Relaxed surfaces of VHfFO4 (P4/n)

Miller indices refer to the conventional cell with roughly a = 6.7 Å, c = 4.1 Å. A slab's termination, or an adsorbate's site, needn't be the most stable one. Unless it was free, the lattice is the bulk crystal's, which may come from another functional.

A (001) slab (6 F, 6 Hf, 24 O and 6 V atoms), relaxed in r2SCAN+rVV10:
42
Lattice="6.6731 0 0 0 6.6731 0 0 0 29.7272" pbc="T T F"
F 5.005 5.005 7.353
Hf 5.005 5.005 9.228
O 5.332 0.33 9.561
O 4.678 3.007 9.561
O 0.33 4.678 9.561
O 3.007 5.332 9.561
V 5.005 1.668 10.534
V 1.668 5.005 10.534
O 3.601 1.338 11.481
O 6.408 1.999 11.481
O 1.999 3.601 11.481
O 1.338 6.408 11.481
F 5.005 5.005 11.597
Hf 1.668 1.668 11.962
Hf 5.005 5.005 13.572
O 5.376 0.318 13.886
F 1.668 1.668 13.932
O 4.633 3.018 13.886
O 0.318 4.633 13.886
O 3.018 5.376 13.886
V 5.005 1.668 14.864
V 1.668 5.005 14.864
O 3.655 1.297 15.841
O 6.355 2.04 15.841
O 2.04 3.655 15.841
F 5.005 5.005 15.795
O 1.297 6.355 15.841
Hf 1.668 1.668 16.155
Hf 5.005 5.005 17.765
F 1.668 1.668 18.13
O 5.335 0.265 18.246
O 4.674 3.072 18.246
O 0.265 4.674 18.246
O 3.072 5.335 18.246
V 5.005 1.668 19.194
V 1.668 5.005 19.194
O 3.666 1.342 20.167
O 6.343 1.995 20.167
O 1.995 3.666 20.167
O 1.342 6.343 20.167
Hf 1.668 1.668 20.499
F 1.668 1.668 22.374
